Relaxed structures from a DFT study of interstitial H near the interface of Si3N4 on Si(001)

They can include metastable forms and reference structures, such as a clean host or a free molecule. Learned potentials proposed many of the starting structures, and made any amorphous part.

A periodic cell (H19N72Si163, charge -1), relaxed in r2SCAN:
254
Lattice="11.5491 0 0 0 11.5491 0 0.5542 0.4135 28.1478" pbc="T T T"
N 6.864 3.525 0.032
Si 6.583 8.944 0.045
N 11.407 5.023 0.087
N 6.589 10.632 0.142
H 0.088 5.998 0.237
N 4.04 3.933 0.465
N 4.176 0.231 0.583
Si 9.727 0.447 0.816
Si 9.932 4.548 0.976
Si 9.727 8.453 0.988
Si 2.48 3.466 1.141
Si 5.642 3.797 1.213
Si 2.568 11.524 1.245
Si 2.822 7.729 1.319
Si 5.664 11.412 1.416
Si 5.219 7.835 1.542
Si 9.974 2.367 2.22
Si 2.125 5.671 2.336
Si 9.77 6.379 2.379
Si 5.885 5.809 2.505
Si 9.628 10.198 2.492
Si 5.998 1.919 2.578
Si 2.169 9.639 2.572
Si 2.272 1.814 2.703
Si 5.717 9.676 2.932
Si 8.04 2.169 3.723
Si 0.187 6.061 3.699
Si 0.207 2.156 3.788
Si 7.871 6.051 3.771
Si 0.103 9.887 3.763
Si 3.964 5.779 3.882
Si 7.822 9.848 3.957
Si 4.148 1.94 4.051
Si 3.839 9.738 4.218
Si 0.184 4.117 5.109
Si 7.927 4.084 5.115
Si 0.167 7.932 5.139
Si 0.168 0.23 5.184
Si 7.891 0.277 5.217
Si 7.85 7.888 5.241
Si 4.043 3.936 5.295
Si 3.946 7.706 5.316
Si 3.999 0.13 5.482
Si 9.826 4.071 6.512
Si 9.807 7.87 6.55
Si 9.811 0.191 6.583
Si 2.061 4.042 6.562
Si 6.014 4.04 6.552
Si 5.926 7.849 6.595
Si 2.019 7.857 6.612
Si 2.01 0.213 6.679
Si 6.006 0.197 6.667
Si 9.811 2.157 7.901
Si 5.958 5.941 7.947
Si 9.806 5.961 7.933
Si 9.805 9.789 7.937
Si 2.034 2.161 7.978
Si 5.968 2.152 7.963
Si 2.05 5.943 7.958
Si 2.063 9.783 7.968
Si 5.965 9.775 7.96
Si 4.004 2.162 9.283
Si 7.903 2.151 9.288
Si 11.681 2.161 9.338
Si 11.704 5.948 9.333
Si 4.007 5.971 9.282
Si 7.872 5.962 9.299
Si 4.016 9.797 9.296
Si 7.881 9.774 9.316
Si 11.71 9.768 9.342
Si 4.011 0.202 10.596
Si 7.882 0.206 10.602
Si 11.709 0.194 10.626
Si 4 4.076 10.664
Si 7.868 4.06 10.677
Si 11.707 4.07 10.728
Si 11.717 7.842 10.731
Si 4.013 7.871 10.685
Si 7.858 7.857 10.695
Si 5.94 0.247 11.93
Si 2.097 0.224 11.96
Si 5.92 4.074 12.021
Si 9.79 11.694 11.967
Si 2.111 4.09 12.071
Si 9.771 4.071 12.053
Si 9.765 7.814 12.063
Si 2.113 7.864 12.099
Si 5.927 7.887 12.072
Si 5.861 2.138 13.344
Si 9.796 2.085 13.27
Si 9.766 9.769 13.335
Si 2.063 9.877 13.334
Si 5.953 9.911 13.304
Si 2.146 2.128 13.352
Si 5.935 5.944 13.461
Si 9.759 5.934 13.51
Si 2.141 5.952 13.547
Si 7.847 2.02 14.544
Si 11.729 2.058 14.592
Si 4.017 10.087 14.611
Si 7.854 9.773 14.694
Si 11.674 9.774 14.686
Si 3.993 2.223 14.837
Si 7.811 5.866 14.896
Si 11.705 5.938 14.857
Si 4.108 5.993 14.96
Si 4.176 8.201 15.895
Si 11.693 3.884 16.042
Si 7.852 11.744 15.978
Si 11.575 11.735 15.968
Si 7.879 3.757 16.07
Si 7.785 7.881 16.14
Si 3.914 0.321 16.224
Si 11.82 7.908 16.155
Si 4.082 4.035 16.442
H 9.657 9.753 17.126
Si 9.808 3.162 17.28
Si 9.768 8.263 17.302
Si 2.369 8.443 17.267
Si 9.707 0.679 17.356
Si 5.908 8.529 17.448
Si 1.812 11.527 17.439
Si 5.985 11.717 17.39
Si 1.944 3.806 17.534
Si 6.177 3.261 17.646
H 2.133 2.381 17.911
N 2.055 9.932 18.052
N 6.056 10.135 18.165
N 6.251 1.579 18.456
N 2.772 7.301 18.503
N 5.652 7.361 18.708
H 6.404 6.686 18.814
N 1.136 0.472 18.925
N 9.784 4.008 18.859
H 11.63 7.301 18.924
H 6.802 10.091 18.875
N 6.643 4.341 18.974
N 1.308 4.626 18.985
Si 4.187 6.816 19.398
N 4.007 5.09 19.479
N 11.099 9.847 19.52
Si 9.878 11.096 19.522
Si 1.403 7.437 19.562
Si 9.834 8.657 19.617
Si 8.226 4.061 19.688
Si 11.328 4.185 19.73
Si 1.247 10.309 19.695
N 8.664 9.958 20.071
Si 6.408 1.684 20.225
Si 5.356 4.288 20.22
Si 2.434 4.987 20.307
Si 0.528 1.096 20.379
N 1.792 8.864 20.466
N 10.405 0.672 20.648
N 7.815 2.617 20.635
N 0.408 2.794 20.586
N 5.1 2.692 20.731
H 9.786 1.437 20.888
N 1.75 6.449 20.872
N 9.309 7.708 21.001
H 3.942 10.247 20.98
N 8.407 5.035 21.107
H 6.087 8.618 21.114
N 10.986 5.021 21.249
N 4.186 7.195 21.182
N 1.398 11.407 21.26
N 6.003 0.539 21.511
Si 2.631 7.854 21.528
H 6.516 5.781 21.62
Si 8.337 9.157 21.594
N 5.777 5.093 21.693
Si 9.635 6.115 21.687
N 3.057 4.402 21.828
N 6.612 9.177 21.787
Si 11.255 3.447 22.009
Si 8.29 3.585 22.016
N 3.995 10.394 21.989
Si 4.895 1.766 22.178
Si 4.279 5.729 22.213
Si 5.713 10.555 22.321
N 3.198 1.562 22.421
N 9.78 2.797 22.412
Si 2.641 11.446 22.405
H 11.606 8.799 22.491
Si 2.521 3.098 22.834
H 11.113 11.444 22.842
N 11.338 7.996 23.051
N 2.445 8.138 23.138
N 0.83 3.012 23.191
N 8.977 9.517 23.227
N 9.338 6.39 23.432
N 7.983 3.799 23.734
N 5.468 2.018 23.833
Si 9.846 8.074 23.828
N 10.935 11.471 23.85
N 8.247 0.93 23.871
Si 9.109 2.41 23.922
N 4.231 5.952 23.925
Si 1.138 7.448 23.92
N 2.2 10.846 24.019
N 6.081 10.81 24.031
N 1.382 5.801 24.07
Si 9.259 11.059 24.175
H 4.477 7.907 24.281
N 3.087 3.527 24.38
Si 2.71 9.233 24.41
Si 6.613 0.87 24.461
H 0.602 5.287 24.465
Si 8.413 5.317 24.486
Si 2.835 5.204 24.74
Si 11.996 2.737 24.824
N 4.34 8.786 24.77
Si 0.818 11.517 24.846
N 7.063 6.295 24.892
Si 5.512 5.632 25.017
N 10.292 2.502 25.08
Si 4.475 2.787 25.067
Si 5.591 9.76 25.315
N 1.422 8.398 25.366
N 1.281 1.489 25.569
N 10.117 8.38 25.565
N 5.249 4.13 25.791
N 11.964 4.091 25.879
N 8.824 10.824 25.86
N 9.129 4.874 26.024
N 6.601 1.008 26.207
Si 10.332 3.72 26.249
N 11.882 10.693 26.208
N 3.934 1.727 26.322
N 7.008 8.828 26.302
Si 11.682 9.009 26.293
Si 8.844 9.214 26.36
N 2.825 5.338 26.485
Si 6.788 7.064 26.451
N 5.215 6.505 26.579
N 4.792 10.573 26.556
Si 2.313 1.716 26.949
Si 5.055 0.638 27.007
H 4.067 10.04 27.017
Si 8.028 11.928 27.037
Si 1.425 4.576 27.145
Si 4.451 5.055 27.066
H 10.309 3.259 27.637
Si 8.593 5.072 27.686
N 7.805 6.573 27.703
N 9.065 1.32 27.902
N 2.06 3.185 27.94
Si 12.019 11.051 27.872
H 3 8.328 28.036
N 2.054 11.882 28.011
H 7.752 2.97 28.12
H 8.408 7.303 28.074
N 8.865 8.989 28.073
N 11.633 9.21 28.072

A periodic cell (H19N72Si163, charge -1), relaxed in r2SCAN:
254
Lattice="11.5491 0 0 0 11.5491 0 0.5542 0.4135 28.1478" pbc="T T T"
N 6.863 3.522 0.027
Si 6.57 8.94 0.046
N 11.403 5.013 0.083
N 6.566 10.629 0.126
H 0.112 5.976 0.264
N 4.04 3.917 0.468
N 4.163 0.217 0.576
Si 9.717 0.447 0.805
Si 9.926 4.545 0.975
Si 9.718 8.458 0.983
Si 2.478 3.449 1.143
Si 5.644 3.788 1.215
Si 2.553 11.511 1.237
Si 2.816 7.717 1.321
Si 5.652 11.406 1.414
Si 5.212 7.825 1.543
Si 9.967 2.362 2.219
Si 2.124 5.656 2.339
Si 9.768 6.377 2.375
Si 5.884 5.8 2.507
Si 9.627 10.198 2.49
Si 5.994 1.91 2.578
Si 2.163 9.628 2.571
Si 2.263 1.799 2.702
Si 5.715 9.669 2.929
Si 8.035 2.159 3.725
Si 0.184 6.049 3.699
Si 0.2 2.145 3.788
Si 7.871 6.043 3.772
Si 0.099 9.877 3.766
Si 3.963 5.767 3.884
Si 4.141 1.929 4.048
Si 7.821 9.843 3.957
Si 3.836 9.729 4.216
Si 0.18 4.104 5.112
Si 7.924 4.074 5.119
Si 0.165 7.92 5.14
Si 0.163 0.22 5.188
Si 7.888 0.268 5.224
Si 7.849 7.881 5.243
Si 4.04 3.923 5.298
Si 3.944 7.696 5.317
Si 3.995 0.121 5.482
Si 9.824 4.056 6.518
Si 9.809 0.179 6.59
Si 2.059 4.029 6.566
Si 6.011 4.027 6.559
Si 2.017 7.844 6.615
Si 5.924 7.836 6.598
Si 9.807 7.855 6.552
Si 2.008 0.203 6.684
Si 5.998 0.189 6.671
Si 9.808 2.144 7.914
Si 9.806 5.946 7.938
Si 9.806 9.773 7.938
Si 2.033 2.15 7.988
Si 5.964 2.141 7.976
Si 2.049 5.931 7.963
Si 5.958 5.928 7.955
Si 2.061 9.771 7.97
Si 5.957 9.765 7.958
Si 7.899 2.14 9.304
Si 4 2.152 9.3
Si 7.875 5.944 9.307
Si 11.705 5.933 9.34
Si 4.004 5.956 9.291
Si 4.011 9.78 9.303
Si 7.876 9.759 9.304
Si 11.711 9.754 9.347
Si 11.68 2.15 9.351
Si 4.009 0.184 10.605
Si 7.883 0.18 10.601
Si 11.713 0.178 10.635
Si 7.868 4.048 10.7
Si 3.993 4.068 10.686
Si 11.709 4.059 10.743
Si 11.718 7.829 10.736
Si 4.006 7.854 10.696
Si 7.851 7.85 10.688
Si 5.946 0.222 11.929
Si 2.099 0.209 11.975
Si 5.916 4.075 12.041
Si 9.757 7.813 12.05
Si 9.79 11.682 11.971
Si 2.104 4.087 12.099
Si 9.778 4.068 12.072
Si 2.107 7.832 12.118
Si 5.927 7.854 12.073
Si 5.872 2.116 13.327
Si 9.816 2.068 13.277
Si 9.778 9.756 13.342
Si 2.062 9.852 13.342
Si 5.959 9.875 13.298
Si 2.156 2.112 13.368
Si 5.891 5.941 13.502
Si 9.754 5.957 13.504
Si 2.126 5.939 13.602
Si 7.856 2.018 14.535
Si 11.741 2.033 14.618
Si 4.025 10.026 14.609
Si 7.859 9.748 14.689
Si 11.684 9.754 14.712
Si 4.027 2.203 14.83
Si 7.804 5.858 14.885
Si 11.676 5.946 14.901
Si 4.063 5.955 15.06
Si 11.678 3.87 16.038
Si 4.109 8.199 15.986
Si 7.867 11.727 15.952
Si 11.635 11.701 16.009
Si 7.881 3.755 16.065
Si 7.766 7.863 16.146
Si 3.982 0.282 16.17
Si 11.829 7.923 16.233
Si 4.06 3.936 16.489
H 9.62 9.782 17.166
Si 9.712 0.689 17.325
Si 9.813 3.164 17.261
Si 1.912 4.741 17.255
Si 9.742 8.288 17.307
Si 2.335 8.578 17.425
Si 1.948 11.634 17.432
Si 6.021 11.696 17.388
Si 5.897 8.52 17.472
Si 6.178 3.228 17.613
H 1.263 2.152 18.127
N 6.071 10.125 18.186
N 2.093 10.124 18.298
N 6.281 1.551 18.45
N 1.445 1.279 18.623
N 2.752 7.4 18.637
H 6.364 6.642 18.791
N 5.652 7.368 18.758
N 9.8 4.011 18.853
N 6.645 4.326 18.946
H 6.817 10.085 18.893
N 1.304 4.7 18.963
H 11.562 7.206 19.011
Si 4.186 6.825 19.448
N 4.011 5.094 19.474
N 11.119 9.887 19.491
Si 9.91 11.151 19.476
Si 1.343 7.286 19.646
Si 9.822 8.696 19.612
Si 8.228 4.061 19.658
Si 11.336 4.255 19.714
Si 1.238 10.101 19.844
N 8.717 10.039 20.116
Si 0.692 1.257 20.184
Si 6.423 1.672 20.206
Si 5.369 4.276 20.188
Si 2.46 4.894 20.306
N 10.585 0.786 20.464
N 7.828 2.613 20.614
N 0.499 2.907 20.603
N 1.626 8.705 20.633
H 9.97 1.561 20.69
N 5.107 2.679 20.702
N 1.771 6.322 20.944
H 4.003 10.228 20.903
N 1.556 11.457 20.924
N 9.312 7.745 20.998
N 8.397 5.044 21.079
H 6.131 8.632 21.066
N 4.191 7.162 21.225
N 10.96 5.058 21.25
N 6.005 0.537 21.503
H 6.527 5.763 21.598
Si 2.617 7.723 21.592
Si 8.354 9.188 21.603
N 5.797 5.065 21.674
Si 9.607 6.133 21.676
N 3.112 4.333 21.829
N 6.63 9.185 21.763
N 4.004 10.363 21.916
Si 11.263 3.49 22.011
Si 8.297 3.589 21.986
Si 4.894 1.767 22.153
Si 4.305 5.673 22.222
Si 5.719 10.551 22.299
Si 2.664 11.428 22.283
N 3.184 1.536 22.385
N 9.794 2.794 22.377
H 11.624 8.723 22.466
Si 2.52 3.071 22.842
H 11.045 11.529 22.805
N 11.336 7.97 23.081
N 0.827 3.014 23.191
N 2.449 8.068 23.178
N 8.978 9.523 23.236
N 9.305 6.402 23.418
N 7.994 3.796 23.706
N 5.453 2.015 23.815
Si 9.836 8.071 23.833
N 10.911 11.499 23.818
N 8.238 0.93 23.852
Si 9.114 2.406 23.891
N 4.233 5.915 23.927
N 2.131 10.813 23.872
Si 1.126 7.418 23.963
N 6.071 10.806 24.011
N 1.37 5.772 24.1
Si 9.244 11.064 24.176
H 4.465 7.911 24.258
Si 6.603 0.868 24.442
N 3.081 3.5 24.387
Si 2.693 9.225 24.383
H 0.603 5.255 24.516
Si 8.403 5.312 24.474
Si 2.835 5.178 24.747
N 4.33 8.794 24.74
Si 11.992 2.726 24.822
Si 0.807 11.516 24.793
N 7.053 6.283 24.89
Si 5.509 5.614 25.025
N 10.285 2.495 25.062
Si 4.475 2.773 25.068
Si 5.585 9.757 25.301
N 1.42 8.404 25.377
N 1.293 1.471 25.535
N 10.107 8.377 25.565
N 5.249 4.112 25.797
N 11.956 4.065 25.891
N 8.817 10.823 25.855
N 9.124 4.867 26.009
N 6.59 0.999 26.189
Si 10.317 3.704 26.242
N 11.883 10.697 26.166
N 3.932 1.71 26.314
N 6.997 8.824 26.289
Si 11.668 9.017 26.285
Si 6.78 7.058 26.447
Si 8.831 9.211 26.358
N 2.824 5.319 26.488
N 4.772 10.566 26.534
N 5.209 6.492 26.579
Si 2.311 1.701 26.936
Si 5.049 0.624 27.003
H 4.07 10.019 27.014
Si 8.014 11.926 27.03
Si 4.45 5.04 27.073
Si 1.421 4.558 27.152
H 10.276 3.241 27.627
Si 8.593 5.068 27.677
N 7.807 6.571 27.69
Si 12.003 11.062 27.84
N 9.047 1.317 27.898
N 2.06 3.166 27.934
H 2.992 8.316 28.038
N 2.044 11.87 27.995
H 7.753 2.967 28.117
H 8.401 7.3 28.073
N 8.851 8.992 28.07
N 11.611 9.233 28.051

A periodic cell (H19N72Si163, net moment 1 μB), relaxed in r2SCAN:
254
Lattice="11.5491 0 0 0 11.5491 0 0.5542 0.4135 28.1478" pbc="T T T"
N 6.866 3.524 0.029
Si 6.574 8.943 0.05
N 11.408 5.015 0.085
N 6.571 10.632 0.128
H 0.114 5.98 0.26
N 4.043 3.922 0.47
N 4.168 0.216 0.578
Si 9.723 0.45 0.803
Si 9.932 4.548 0.978
Si 9.723 8.458 0.984
Si 2.483 3.452 1.146
Si 5.648 3.793 1.216
Si 2.559 11.513 1.241
Si 2.819 7.723 1.323
Si 5.657 11.409 1.416
Si 5.215 7.83 1.546
Si 9.973 2.365 2.217
Si 2.128 5.662 2.339
Si 9.773 6.381 2.376
Si 5.889 5.805 2.507
Si 9.632 10.202 2.488
Si 5.999 1.914 2.578
Si 2.167 9.633 2.575
Si 2.269 1.802 2.704
Si 5.72 9.674 2.932
Si 8.041 2.166 3.723
Si 0.189 6.058 3.699
Si 0.205 2.152 3.786
Si 7.875 6.052 3.771
Si 0.103 9.886 3.766
Si 3.967 5.775 3.884
Si 4.148 1.936 4.049
Si 7.826 9.851 3.955
Si 3.842 9.737 4.218
Si 0.185 4.114 5.108
Si 7.93 4.083 5.115
Si 0.169 7.93 5.139
Si 0.168 0.23 5.187
Si 7.894 0.277 5.221
Si 7.854 7.889 5.24
Si 4.046 3.932 5.296
Si 3.95 7.704 5.316
Si 4.002 0.13 5.484
Si 9.829 4.068 6.514
Si 9.813 0.192 6.589
Si 2.064 4.04 6.561
Si 6.018 4.039 6.554
Si 5.931 7.848 6.596
Si 2.022 7.856 6.611
Si 9.811 7.868 6.55
Si 2.013 0.214 6.681
Si 6.007 0.2 6.67
Si 9.812 2.158 7.91
Si 5.965 5.939 7.95
Si 9.811 5.958 7.932
Si 9.809 9.787 7.937
Si 2.038 2.162 7.982
Si 5.972 2.155 7.971
Si 2.054 5.942 7.957
Si 2.067 9.783 7.966
Si 5.966 9.777 7.957
Si 4.006 2.166 9.29
Si 7.905 2.158 9.302
Si 11.685 2.163 9.344
Si 11.71 5.946 9.332
Si 4.011 5.97 9.282
Si 7.881 5.959 9.302
Si 4.018 9.796 9.295
Si 7.882 9.777 9.309
Si 11.716 9.767 9.341
Si 4.015 0.201 10.596
Si 7.888 0.203 10.604
Si 11.715 0.192 10.626
Si 4.001 4.082 10.674
Si 7.875 4.068 10.698
Si 11.713 4.074 10.735
Si 11.723 7.841 10.729
Si 4.015 7.87 10.684
Si 7.859 7.861 10.686
Si 5.946 0.242 11.928
Si 2.102 0.223 11.96
Si 5.918 4.09 12.035
Si 9.766 7.828 12.049
Si 9.798 11.697 11.968
Si 2.111 4.1 12.085
Si 9.787 4.082 12.072
Si 2.117 7.857 12.102
Si 5.931 7.879 12.066
Si 5.876 2.138 13.33
Si 9.817 2.082 13.278
Si 9.777 9.771 13.337
Si 2.071 9.872 13.331
Si 5.966 9.897 13.294
Si 2.155 2.128 13.351
Si 5.913 5.961 13.488
Si 9.755 5.971 13.508
Si 2.137 5.959 13.575
Si 7.859 2.023 14.536
Si 11.751 2.043 14.609
Si 4.031 10.056 14.596
Si 7.861 9.761 14.688
Si 11.689 9.775 14.692
Si 4.013 2.213 14.819
Si 7.809 5.874 14.894
Si 11.692 5.986 14.875
Si 4.083 5.998 15.02
Si 11.65 3.904 16.009
Si 4.12 8.233 15.974
Si 7.869 11.736 15.956
Si 11.63 11.711 16
Si 7.881 3.762 16.059
Si 7.765 7.88 16.148
Si 3.981 0.299 16.177
Si 11.822 7.961 16.221
Si 4.105 3.974 16.46
H 9.621 9.791 17.16
Si 9.715 0.687 17.33
Si 9.805 3.168 17.274
Si 1.925 4.419 17.322
Si 9.739 8.298 17.308
Si 2.342 8.575 17.407
Si 1.937 11.624 17.428
Si 6.023 11.706 17.391
Si 5.899 8.533 17.474
Si 6.198 3.237 17.637
H 1.063 2.057 18.095
N 6.071 10.137 18.188
N 2.096 10.113 18.281
N 6.283 1.565 18.451
N 1.381 1.245 18.623
N 2.745 7.355 18.582
N 5.64 7.368 18.742
H 6.383 6.679 18.825
N 9.804 4.007 18.861
H 6.813 10.097 18.9
N 6.658 4.333 18.956
N 1.323 4.62 18.963
H 11.572 7.168 18.971
Si 4.18 6.807 19.43
N 4.018 5.073 19.461
N 11.121 9.883 19.486
Si 9.909 11.145 19.49
Si 1.348 7.275 19.612
Si 9.82 8.693 19.615
Si 8.235 4.06 19.678
Si 11.331 4.227 19.736
Si 1.242 10.094 19.833
N 8.715 10.031 20.114
Si 0.677 1.233 20.209
Si 6.426 1.672 20.218
Si 5.377 4.273 20.198
Si 2.479 4.873 20.31
N 10.575 0.763 20.5
N 7.831 2.612 20.623
N 0.49 2.884 20.619
N 1.639 8.685 20.593
N 5.111 2.677 20.707
H 9.965 1.528 20.771
N 1.766 6.302 20.904
H 4.012 10.229 20.9
N 1.568 11.441 20.919
N 9.313 7.738 20.993
N 8.405 5.04 21.092
H 6.132 8.632 21.062
N 4.18 7.147 21.205
N 10.967 5.047 21.254
N 6.008 0.532 21.502
H 6.532 5.768 21.604
Si 2.607 7.705 21.576
Si 8.356 9.182 21.609
N 5.801 5.07 21.675
Si 9.616 6.133 21.686
N 3.118 4.327 21.832
N 6.632 9.179 21.762
N 4.011 10.358 21.914
Si 11.265 3.481 22.03
Si 8.3 3.585 22.003
Si 4.897 1.762 22.16
Si 4.308 5.673 22.227
Si 5.723 10.544 22.304
Si 2.672 11.42 22.287
N 3.186 1.531 22.383
N 9.794 2.787 22.387
H 11.621 8.75 22.505
H 11.048 11.522 22.809
Si 2.525 3.064 22.851
N 11.333 7.959 23.07
N 0.833 3.007 23.201
N 2.442 8.062 23.16
N 8.983 9.518 23.235
N 9.312 6.396 23.423
N 7.996 3.793 23.716
N 5.457 2.012 23.817
Si 9.839 8.067 23.84
N 10.916 11.494 23.821
N 8.241 0.926 23.854
Si 9.115 2.401 23.905
N 4.237 5.916 23.926
N 2.134 10.807 23.868
Si 1.124 7.41 23.958
N 6.074 10.802 24.012
N 1.373 5.764 24.092
Si 9.248 11.061 24.181
H 4.469 7.904 24.257
Si 6.606 0.863 24.447
N 3.09 3.499 24.389
Si 2.695 9.216 24.374
H 0.61 5.249 24.522
Si 8.407 5.311 24.484
Si 2.839 5.177 24.75
N 4.331 8.792 24.73
Si 11.995 2.721 24.833
Si 0.814 11.512 24.796
N 7.058 6.285 24.891
Si 5.514 5.616 25.028
N 10.289 2.492 25.072
Si 4.483 2.772 25.074
Si 5.585 9.752 25.302
N 1.421 8.399 25.366
N 1.301 1.467 25.538
N 10.111 8.377 25.567
N 5.253 4.115 25.798
N 11.961 4.065 25.893
N 8.823 10.822 25.858
N 9.129 4.867 26.015
N 6.593 0.996 26.19
N 11.895 10.692 26.167
N 3.937 1.71 26.317
Si 10.322 3.705 26.251
N 7 8.825 26.29
Si 11.675 9.013 26.287
Si 8.834 9.211 26.362
N 2.826 5.321 26.488
Si 6.784 7.06 26.45
N 4.771 10.563 26.533
N 5.211 6.496 26.578
Si 2.317 1.701 26.941
Si 5.053 0.62 27.006
H 4.069 10.018 27.015
Si 8.018 11.927 27.033
Si 4.453 5.043 27.075
Si 1.426 4.559 27.155
H 10.286 3.245 27.636
Si 8.596 5.07 27.683
N 7.809 6.572 27.693
Si 12.01 11.06 27.842
N 9.052 1.32 27.897
N 2.066 3.167 27.937
H 2.996 8.324 28.04
N 2.049 11.87 27.999
H 7.755 2.968 28.119
H 8.402 7.302 28.077
N 8.855 8.992 28.073
N 11.617 9.23 28.052
